Relaxed structures from a DFT study of Ga on B's site at the coherent twin boundary on (111) in BN (F-43m)

They can include metastable forms and reference structures, such as a clean host or a free molecule. Learned potentials proposed many of the starting structures, and made any amorphous part.

A guest at one site (B191GaN192), relaxed in r2SCAN:
384
Lattice="7.6573 -4.4209 0 0 8.8419 0 0 0 33.382" pbc="T T T"
N 6.345 -2.201 1.539
N 2.552 -0.207 1.465
N 0.007 0.004 1.537
N 5.098 0.004 1.537
N 7.631 0.026 1.539
N 6.417 2.22 1.539
N 1.097 2.314 1.465
N 4.008 2.314 1.465
N 2.552 4.412 1.537
N 5.131 4.447 1.539
N 1.267 6.595 1.539
N 3.838 6.595 1.539
B 5.105 -2.947 2.061
B 7.608 -2.926 2.051
B 3.835 -0.79 2.051
B 6.367 -0.729 2.064
Ga 2.552 1.473 2.072
B 5.154 1.495 2.051
B 1.233 3.716 2.051
B 3.871 3.716 2.051
B 6.395 3.692 2.064
B 0 5.894 2.061
B 2.552 5.878 2.064
B 1.27 8.052 2.051
N 5.105 -2.947 3.636
N 1.28 -0.74 3.636
N 3.825 -0.74 3.636
N 6.377 -0.735 3.633
N 0 1.478 3.636
N 5.105 1.478 3.636
N 1.272 3.682 3.636
N 3.833 3.682 3.636
N 6.385 3.686 3.633
N 0 5.894 3.636
N 2.552 5.89 3.633
N 2.552 1.473 3.86
B 6.381 -3.683 4.159
B 5.104 -1.475 4.159
B 7.655 -1.472 4.159
B 1.265 0.73 4.215
B 3.84 0.73 4.215
B 6.381 0.738 4.159
B 5.108 2.949 4.159
B 2.552 2.96 4.215
B 1.275 5.157 4.159
B 3.83 5.157 4.159
B 0.001 7.367 4.159
B 2.552 7.365 4.159
N 2.552 -1.474 5.727
N 5.107 -1.475 5.727
N 6.383 0.735 5.727
N 0 2.947 5.727
N 5.105 2.947 5.727
N 7.655 2.946 5.727
N 1.276 5.16 5.727
N 3.829 5.16 5.727
N 6.379 5.156 5.727
N 1.258 0.726 5.762
N 3.847 0.726 5.762
N 2.552 2.969 5.762
B 3.83 -2.21 6.247
B 6.381 -2.212 6.247
B 6.381 2.209 6.247
B 0.001 4.422 6.247
B 5.104 4.422 6.247
B 1.275 6.632 6.247
B 2.552 -0.006 6.263
B 5.113 -0.005 6.263
B 1.271 2.213 6.263
B 3.834 2.213 6.263
B 2.552 4.43 6.263
B 7.649 4.416 6.263
N 3.829 -2.21 7.812
N 6.382 -2.212 7.812
N 2.552 -0.003 7.819
N 5.111 -0.004 7.82
N 1.274 2.211 7.819
N 3.831 2.211 7.819
N 6.381 2.209 7.812
N 0.001 4.421 7.812
N 2.552 4.428 7.82
N 5.104 4.421 7.812
N 7.651 4.417 7.82
N 1.276 6.632 7.812
B 5.105 -2.947 8.336
B 7.655 -2.949 8.341
B 3.831 -0.739 8.341
B 6.384 -0.739 8.34
B 2.552 1.473 8.341
B 5.107 1.472 8.341
B 1.276 3.687 8.341
B 3.829 3.687 8.341
B 6.379 3.682 8.34
B 0 5.894 8.336
B 2.552 5.897 8.34
B 1.274 8.103 8.341
N 5.105 -2.947 9.912
N 3.829 -0.737 9.914
N 6.383 -0.738 9.914
N -0.001 1.473 9.914
N 2.552 1.473 9.914
N 5.106 1.473 9.914
N 1.276 3.685 9.914
N 3.829 3.685 9.914
N 6.379 3.683 9.914
N 0 5.894 9.912
N 2.552 5.896 9.914
N 1.275 8.104 9.914
B 3.829 -2.21 10.436
B 6.381 -2.211 10.436
B 2.552 -0.001 10.436
B 5.106 -0.001 10.436
B 1.276 2.21 10.436
B 3.829 2.21 10.436
B 6.381 2.21 10.436
B 0 4.421 10.436
B 2.552 4.422 10.436
B 5.105 4.421 10.436
B 7.656 4.42 10.436
B 1.276 6.631 10.436
N 3.829 -2.211 11.996
N 6.381 -2.211 11.996
N 0 0 11.996
N 2.552 0 11.996
N 5.105 0 11.996
N 1.276 2.21 11.996
N 3.829 2.21 11.996
N 6.381 2.21 11.996
N 0 4.421 11.996
N 2.552 4.421 11.996
N 5.105 4.421 11.996
N 1.276 6.631 11.996
B 6.381 -3.684 12.516
B 2.552 -1.474 12.516
B 5.105 -1.474 12.516
B 1.276 0.737 12.516
B 3.829 0.737 12.516
B 6.381 0.737 12.516
B 0 2.947 12.516
B 2.552 2.947 12.516
B 5.105 2.947 12.516
B 1.276 5.158 12.516
B 3.829 5.158 12.516
B 0 7.368 12.516
N 6.381 -3.684 14.077
N 2.552 -1.474 14.077
N 5.105 -1.474 14.077
N 1.276 0.737 14.077
N 3.829 0.737 14.077
N 6.381 0.737 14.077
N 0 2.947 14.077
N 2.552 2.947 14.077
N 5.105 2.947 14.077
N 1.276 5.158 14.077
N 3.829 5.158 14.077
N 0 7.368 14.077
B 5.105 -2.947 14.597
B 1.276 -0.737 14.596
B 3.829 -0.737 14.596
B 6.381 -0.737 14.596
B 0 1.473 14.596
B 2.552 1.473 14.596
B 5.105 1.473 14.596
B 1.276 3.684 14.596
B 3.829 3.684 14.596
B 6.381 3.684 14.596
B 0 5.894 14.597
B 2.552 5.894 14.596
N 5.105 -2.947 16.158
N 1.276 -0.737 16.157
N 3.829 -0.737 16.157
N 6.381 -0.737 16.157
N 0 1.473 16.157
N 2.552 1.473 16.157
N 5.105 1.473 16.157
N 1.276 3.684 16.157
N 3.829 3.684 16.157
N 6.381 3.684 16.157
N 0 5.894 16.158
N 2.552 5.894 16.157
B 3.829 -2.211 16.677
B 6.381 -2.211 16.677
B 0 0 16.677
B 2.552 0 16.677
B 5.105 0 16.677
B 1.276 2.21 16.677
B 3.829 2.21 16.677
B 6.381 2.21 16.677
B 0 4.421 16.677
B 2.552 4.421 16.677
B 5.105 4.421 16.677
B 1.276 6.631 16.677
N 3.829 -2.211 18.238
N 6.381 -2.211 18.238
N 0 0 18.238
N 2.552 0 18.238
N 5.105 0 18.238
N 1.276 2.21 18.238
N 3.829 2.21 18.238
N 6.381 2.21 18.238
N 0 4.421 18.238
N 2.552 4.421 18.238
N 5.105 4.421 18.238
N 1.276 6.631 18.238
B 6.381 -3.684 18.758
B 2.552 -1.474 18.758
B 5.105 -1.474 18.758
B 1.276 0.737 18.758
B 3.829 0.737 18.758
B 6.381 0.737 18.758
B 0 2.947 18.758
B 2.552 2.947 18.758
B 5.105 2.947 18.758
B 1.276 5.158 18.758
B 3.829 5.158 18.758
B 0 7.368 18.758
N 6.381 -3.684 20.319
N 2.552 -1.474 20.319
N 5.105 -1.474 20.319
N 1.276 0.737 20.319
N 3.829 0.737 20.319
N 6.381 0.737 20.319
N 0 2.947 20.319
N 2.552 2.947 20.319
N 5.105 2.947 20.319
N 1.276 5.158 20.319
N 3.829 5.158 20.319
N 0 7.368 20.319
B 5.105 -2.947 20.839
B 1.276 -0.737 20.839
B 3.829 -0.737 20.839
B 6.381 -0.737 20.839
B 0 1.473 20.839
B 2.552 1.473 20.839
B 5.105 1.473 20.839
B 1.276 3.684 20.839
B 3.829 3.684 20.839
B 6.381 3.684 20.839
B 0 5.894 20.839
B 2.552 5.894 20.839
N 5.105 -2.947 22.4
N 1.276 -0.737 22.4
N 3.829 -0.737 22.4
N 6.381 -0.737 22.4
N 0 1.473 22.4
N 2.552 1.473 22.4
N 5.105 1.473 22.4
N 1.276 3.684 22.4
N 3.829 3.684 22.4
N 6.381 3.684 22.4
N 0 5.894 22.4
N 2.552 5.894 22.4
B 3.829 -2.211 22.919
B 6.381 -2.211 22.919
B 0 0 22.919
B 2.552 0 22.919
B 5.105 0 22.919
B 1.276 2.21 22.919
B 3.829 2.21 22.919
B 6.381 2.21 22.919
B 0 4.421 22.919
B 2.552 4.421 22.919
B 5.105 4.421 22.919
B 1.276 6.631 22.919
N 3.829 -2.211 24.48
N 6.381 -2.211 24.48
N 0 0 24.48
N 2.552 0 24.48
N 5.105 0 24.48
N 1.276 2.21 24.48
N 3.829 2.21 24.48
N 6.381 2.21 24.48
N 0 4.421 24.48
N 2.552 4.421 24.48
N 5.105 4.421 24.48
N 1.276 6.631 24.48
B 6.381 -3.684 25.004
B 2.552 -1.474 25.004
B 5.105 -1.474 25.004
B 1.276 0.737 25.004
B 3.829 0.737 25.004
B 6.381 0.737 25.004
B 0 2.947 25.004
B 2.552 2.947 25.004
B 5.105 2.947 25.004
B 1.276 5.158 25.004
B 3.829 5.158 25.004
B 0 7.368 25.004
N 6.381 -3.684 26.577
N 2.552 -1.474 26.578
N 5.105 -1.474 26.577
N 1.277 0.737 26.577
N 3.828 0.737 26.577
N 6.381 0.737 26.577
N 0 2.947 26.578
N 2.552 2.947 26.577
N 5.105 2.947 26.578
N 1.276 5.157 26.577
N 3.829 5.157 26.577
N 0 7.368 26.577
B 3.829 -2.211 27.1
B 6.381 -2.211 27.1
B 0.001 0 27.099
B 2.552 0 27.1
B 5.104 0 27.099
B 1.276 2.21 27.1
B 3.828 2.21 27.1
B 6.381 2.21 27.1
B 0 4.421 27.1
B 2.552 4.42 27.099
B 5.105 4.421 27.1
B 1.276 6.631 27.1
N 3.829 -2.211 28.66
N 6.381 -2.21 28.66
N 0.001 0.001 28.658
N 2.552 0 28.661
N 5.104 0.001 28.658
N 1.277 2.21 28.661
N 3.828 2.21 28.661
N 6.382 2.211 28.66
N 0 4.421 28.66
N 2.552 4.419 28.658
N 5.105 4.421 28.66
N 1.276 6.631 28.66
B 5.105 -2.947 29.181
B 1.276 -0.737 29.18
B 3.828 -0.737 29.18
B 6.378 -0.735 29.178
B 0 1.474 29.18
B 2.552 1.473 29.182
B 5.105 1.474 29.18
B 1.276 3.684 29.18
B 3.829 3.684 29.18
B 6.384 3.686 29.178
B 0 5.894 29.181
B 2.552 5.891 29.178
N 5.105 -2.947 30.744
N 1.277 -0.738 30.741
N 3.828 -0.738 30.741
N 6.374 -0.733 30.736
N 0 1.475 30.741
N 2.552 1.473 30.746
N 5.105 1.475 30.741
N 1.275 3.683 30.741
N 3.83 3.683 30.741
N 6.388 3.688 30.736
N 0 5.894 30.744
N 2.552 5.887 30.736
B 6.384 -3.682 31.262
B 5.101 -1.473 31.262
B 7.646 -1.467 31.252
B 1.276 0.737 31.265
B 3.829 0.737 31.265
B 6.378 0.739 31.262
B 2.552 2.947 31.265
B 5.116 2.954 31.252
B 1.275 5.154 31.262
B 3.83 5.154 31.262
B 0.004 7.369 31.262
B 2.552 7.355 31.252
N 6.385 -3.678 32.828
N 5.098 -1.474 32.828
N 7.633 -1.46 32.799
N 1.274 0.735 32.831
N 3.831 0.735 32.831
N 6.377 0.743 32.828
N 2.552 2.949 32.831
N 5.129 2.961 32.799
N 1.273 5.151 32.828
N 3.832 5.151 32.828
N 2.552 7.34 32.799
N 0.007 7.368 32.828
B 6.369 -2.204 33.347
B 2.552 -0.048 33.325
B 7.646 0.007 33.347
B 1.235 2.234 33.325
B 3.87 2.234 33.325
B 6.394 2.217 33.347
B 5.117 4.428 33.347
B 1.276 6.617 33.347
B 3.829 6.617 33.347
B 0.003 0.001 33.353
B 5.102 0.001 33.353
B 2.552 4.417 33.353

A guest at one site (B191GaN192), relaxed in r2SCAN:
384
Lattice="7.6573 -4.4209 0 0 8.8419 0 0 0 33.382" pbc="T T T"
N 3.825 -2.208 1.549
N 3.833 2.213 1.549
N 0 4.417 1.549
N 6.377 -2.212 1.551
N 2.553 0.005 1.551
N 5.105 0 1.551
N 1.28 2.209 1.551
N 6.385 2.208 1.551
N 2.553 4.421 1.551
N 5.105 4.426 1.551
N 1.273 6.629 1.551
N 0 0 1.776
B 5.102 -2.945 2.074
B 1.288 -0.743 2.13
B 3.829 -0.735 2.074
B 6.38 -0.737 2.074
B 0 1.487 2.13
B 2.555 1.476 2.074
B 5.106 1.473 2.074
B 1.277 3.684 2.074
B 3.829 3.685 2.074
B 6.37 3.678 2.13
B 0 5.892 2.074
B 2.552 5.894 2.074
N 5.105 -2.947 3.642
N 3.831 -0.738 3.642
N 6.381 -0.734 3.642
N 2.553 1.474 3.642
N 5.103 1.473 3.642
N 1.276 3.687 3.642
N 3.827 3.683 3.642
N 0 5.894 3.642
N 2.555 5.894 3.642
N 1.295 -0.747 3.677
N 0 1.496 3.677
N 6.363 3.674 3.677
B 6.376 -3.681 4.179
B 2.561 -1.478 4.179
B 5.106 -1.472 4.162
B 1.281 0.74 4.179
B 3.829 0.736 4.162
B 6.38 0.738 4.162
B 2.552 2.949 4.162
B 5.097 2.943 4.179
B 0 2.957 4.179
B 1.278 5.159 4.162
B 3.829 5.157 4.162
B 0 7.363 4.179
N 6.379 -3.683 5.735
N 2.559 -1.477 5.736
N 5.106 -1.473 5.728
N 1.279 0.738 5.735
N 3.828 0.736 5.728
N 6.381 0.738 5.728
N 2.552 2.948 5.728
N 5.099 2.944 5.736
N 0 2.955 5.736
N 1.277 5.159 5.728
N 3.829 5.157 5.728
N 0 7.366 5.735
B 5.105 0 6.247
B 2.553 4.421 6.247
B 3.832 -2.212 6.251
B 6.381 -2.207 6.252
B 0 0 6.253
B 2.555 -0.001 6.252
B 1.277 2.213 6.252
B 3.826 2.209 6.251
B 6.379 2.209 6.252
B 0 4.424 6.251
B 5.103 4.42 6.252
B 1.279 6.63 6.252
N 3.831 -2.211 7.812
N 6.381 -2.209 7.812
N 0 0 7.812
N 2.554 0 7.812
N 5.105 0 7.81
N 1.277 2.212 7.812
N 3.827 2.21 7.812
N 6.381 2.21 7.812
N 0 4.424 7.812
N 2.553 4.421 7.81
N 5.104 4.421 7.812
N 1.277 6.631 7.812
B 5.105 -2.947 8.337
B 1.277 -0.737 8.336
B 3.83 -0.737 8.336
B 6.381 -0.735 8.336
B 0 1.475 8.336
B 2.552 1.474 8.337
B 5.104 1.474 8.336
B 1.276 3.685 8.336
B 3.828 3.684 8.336
B 6.381 3.684 8.336
B 0 5.895 8.337
B 2.553 5.895 8.336
N 5.105 -2.947 9.91
N 1.277 -0.736 9.91
N 3.829 -0.737 9.91
N 6.381 -0.736 9.91
N 0 1.474 9.91
N 2.552 1.474 9.91
N 5.105 1.474 9.91
N 1.276 3.685 9.91
N 3.829 3.684 9.91
N 6.381 3.684 9.91
N 0 5.895 9.91
N 2.553 5.895 9.91
B 3.829 -2.21 10.432
B 6.381 -2.21 10.432
B 0 0 10.432
B 2.553 0 10.432
B 5.105 0 10.432
B 1.276 2.211 10.432
B 3.829 2.211 10.432
B 6.381 2.211 10.432
B 0 4.422 10.432
B 2.553 4.421 10.432
B 5.105 4.421 10.432
B 1.277 6.632 10.432
N 3.829 -2.21 11.992
N 6.381 -2.21 11.992
N 0 0.001 11.992
N 2.553 0 11.992
N 5.105 0.001 11.992
N 1.276 2.211 11.992
N 3.829 2.211 11.992
N 6.381 2.211 11.992
N 0 4.421 11.992
N 2.553 4.421 11.992
N 5.105 4.421 11.992
N 1.277 6.632 11.992
B 6.381 -3.684 12.512
B 2.553 -1.473 12.512
B 5.105 -1.473 12.512
B 1.276 0.737 12.512
B 3.829 0.737 12.512
B 6.381 0.737 12.512
B 0 2.948 12.512
B 2.553 2.948 12.512
B 5.105 2.948 12.512
B 1.276 5.158 12.512
B 3.829 5.158 12.512
B 0 7.369 12.512
N 6.381 -3.684 14.073
N 2.553 -1.473 14.073
N 5.105 -1.473 14.073
N 1.276 0.737 14.073
N 3.829 0.737 14.073
N 6.381 0.737 14.073
N 0 2.948 14.073
N 2.553 2.948 14.073
N 5.105 2.948 14.073
N 1.276 5.158 14.073
N 3.829 5.158 14.073
N 0 7.369 14.073
B 5.105 -2.947 14.593
B 1.276 -0.736 14.593
B 3.829 -0.736 14.593
B 6.381 -0.736 14.593
B 0 1.474 14.593
B 2.553 1.474 14.593
B 5.105 1.474 14.593
B 1.276 3.685 14.593
B 3.829 3.685 14.593
B 6.381 3.685 14.593
B 0 5.895 14.593
B 2.553 5.895 14.593
N 5.105 -2.947 16.154
N 1.276 -0.736 16.154
N 3.829 -0.736 16.154
N 6.381 -0.736 16.154
N 0 1.474 16.154
N 2.553 1.474 16.154
N 5.105 1.474 16.154
N 1.276 3.685 16.154
N 3.829 3.685 16.154
N 6.381 3.685 16.154
N 0 5.895 16.154
N 2.553 5.895 16.154
B 3.829 -2.21 16.674
B 6.381 -2.21 16.674
B 0 0 16.674
B 2.553 0 16.674
B 5.105 0 16.674
B 1.276 2.211 16.674
B 3.829 2.211 16.674
B 6.381 2.211 16.674
B 0 4.421 16.674
B 2.553 4.421 16.674
B 5.105 4.421 16.674
B 1.276 6.632 16.674
N 3.829 -2.21 18.235
N 6.381 -2.21 18.235
N 0 0 18.235
N 2.553 0 18.235
N 5.105 0 18.235
N 1.276 2.211 18.235
N 3.829 2.211 18.235
N 6.381 2.211 18.235
N 0 4.421 18.235
N 2.553 4.421 18.235
N 5.105 4.421 18.235
N 1.276 6.632 18.235
B 6.381 -3.684 18.755
B 2.553 -1.473 18.755
B 5.105 -1.473 18.755
B 1.276 0.737 18.755
B 3.829 0.737 18.755
B 6.381 0.737 18.755
B 0 2.948 18.755
B 2.553 2.948 18.755
B 5.105 2.948 18.755
B 1.276 5.158 18.755
B 3.829 5.158 18.755
B 0 7.369 18.755
N 6.381 -3.684 20.316
N 2.553 -1.473 20.316
N 5.105 -1.473 20.316
N 1.276 0.737 20.316
N 3.829 0.737 20.316
N 6.381 0.737 20.316
N 0 2.948 20.316
N 2.553 2.948 20.316
N 5.105 2.948 20.316
N 1.276 5.158 20.316
N 3.829 5.158 20.316
N 0 7.369 20.316
B 5.105 -2.947 20.835
B 1.276 -0.736 20.835
B 3.829 -0.736 20.835
B 6.381 -0.736 20.835
B 0 1.474 20.835
B 2.553 1.474 20.835
B 5.105 1.474 20.835
B 1.276 3.684 20.835
B 3.829 3.685 20.835
B 6.381 3.685 20.835
B 0 5.895 20.835
B 2.553 5.895 20.835
N 5.105 -2.947 22.396
N 1.276 -0.736 22.397
N 3.829 -0.736 22.396
N 6.381 -0.737 22.397
N 0 1.474 22.397
N 2.553 1.474 22.396
N 5.105 1.474 22.396
N 1.276 3.684 22.397
N 3.829 3.684 22.397
N 6.381 3.684 22.397
N 0 5.895 22.396
N 2.553 5.895 22.396
B 3.829 -2.21 22.916
B 6.381 -2.21 22.916
B 0 0 22.916
B 2.553 0.001 22.916
B 5.105 0 22.916
B 1.277 2.211 22.916
B 3.829 2.211 22.916
B 6.381 2.211 22.916
B 0 4.421 22.916
B 2.553 4.421 22.916
B 5.105 4.421 22.916
B 1.276 6.632 22.916
N 3.829 -2.21 24.477
N 6.381 -2.21 24.476
N 0 0 24.477
N 2.553 0.001 24.476
N 5.105 0 24.477
N 1.277 2.211 24.476
N 3.829 2.211 24.477
N 6.382 2.211 24.476
N 0 4.421 24.477
N 2.553 4.421 24.477
N 5.105 4.422 24.476
N 1.276 6.632 24.476
B 6.381 -3.684 25.001
B 2.552 -1.473 25
B 5.105 -1.473 25.001
B 1.276 0.737 25.001
B 3.829 0.737 25.001
B 6.381 0.737 25.001
B 0 2.947 25
B 2.553 2.948 25.001
B 5.106 2.948 25
B 1.277 5.158 25.001
B 3.829 5.158 25.001
B 0 7.369 25.001
N 6.382 -3.684 26.575
N 2.551 -1.473 26.572
N 5.105 -1.473 26.574
N 1.276 0.737 26.575
N 3.829 0.737 26.574
N 6.381 0.737 26.574
N 0 2.946 26.572
N 2.553 2.948 26.574
N 5.106 2.948 26.572
N 1.276 5.158 26.574
N 3.828 5.158 26.574
N 0 7.369 26.575
B 3.826 -2.208 27.095
B 6.381 -2.21 27.097
B 0 0 27.099
B 2.552 0 27.097
B 5.105 0 27.097
B 1.276 2.211 27.097
B 3.832 2.213 27.095
B 6.382 2.211 27.097
B 0 4.418 27.095
B 2.553 4.421 27.097
B 5.105 4.421 27.097
B 1.276 6.632 27.097
N 3.822 -2.206 28.652
N 6.38 -2.211 28.657
N 0 0 28.662
N 2.553 0.002 28.657
N 5.105 0 28.659
N 1.278 2.21 28.657
N 3.835 2.215 28.652
N 6.382 2.21 28.657
N 0 4.414 28.652
N 2.553 4.421 28.659
N 5.105 4.423 28.657
N 1.275 6.631 28.657
B 5.094 -2.94 29.168
B 1.277 -0.737 29.181
B 3.826 -0.734 29.178
B 6.38 -0.74 29.178
B 0 1.474 29.181
B 2.564 1.48 29.168
B 5.109 1.475 29.178
B 1.277 3.681 29.178
B 3.832 3.687 29.178
B 6.381 3.684 29.181
B 0 5.882 29.168
B 2.549 5.896 29.178
N 5.081 -2.933 30.715
N 1.278 -0.738 30.747
N 3.825 -0.731 30.743
N 6.378 -0.743 30.743
N 0 1.476 30.747
N 2.577 1.488 30.715
N 5.112 1.474 30.743
N 1.28 3.678 30.743
N 3.833 3.69 30.743
N 6.379 3.683 30.747
N 0 5.867 30.715
N 2.546 5.895 30.743
B 6.34 -3.66 31.24
B 1.318 0.761 31.24
B 0 7.321 31.24
B 2.55 -1.472 31.268
B 5.093 -1.466 31.262
B 3.841 0.744 31.262
B 6.381 0.723 31.262
B 0 2.944 31.268
B 5.108 2.949 31.268
B 2.564 2.955 31.262
B 1.277 5.144 31.262
B 3.816 5.165 31.262
N 6.202 -3.58 32.763
N 2.545 -1.469 32.834
N 5.079 -1.447 32.836
N 3.865 0.747 32.836
N 6.372 0.701 32.836
N 1.456 0.841 32.763
N 0 2.939 32.834
N 2.579 2.974 32.836
N 5.112 2.952 32.834
N 1.286 5.122 32.836
N 3.793 5.168 32.836
N 0 7.162 32.763
B 6.338 -2.178 33.349
B 2.602 0.022 33.349
B 1.319 2.243 33.349
B 6.375 2.158 33.349
B 5.056 4.442 33.349
B 1.283 6.579 33.349
B 3.815 -2.202 33.361
Ga 0 0 33.369
B 5.105 0 33.359
B 3.843 2.219 33.361
B 0 4.405 33.361
B 2.553 4.421 33.359
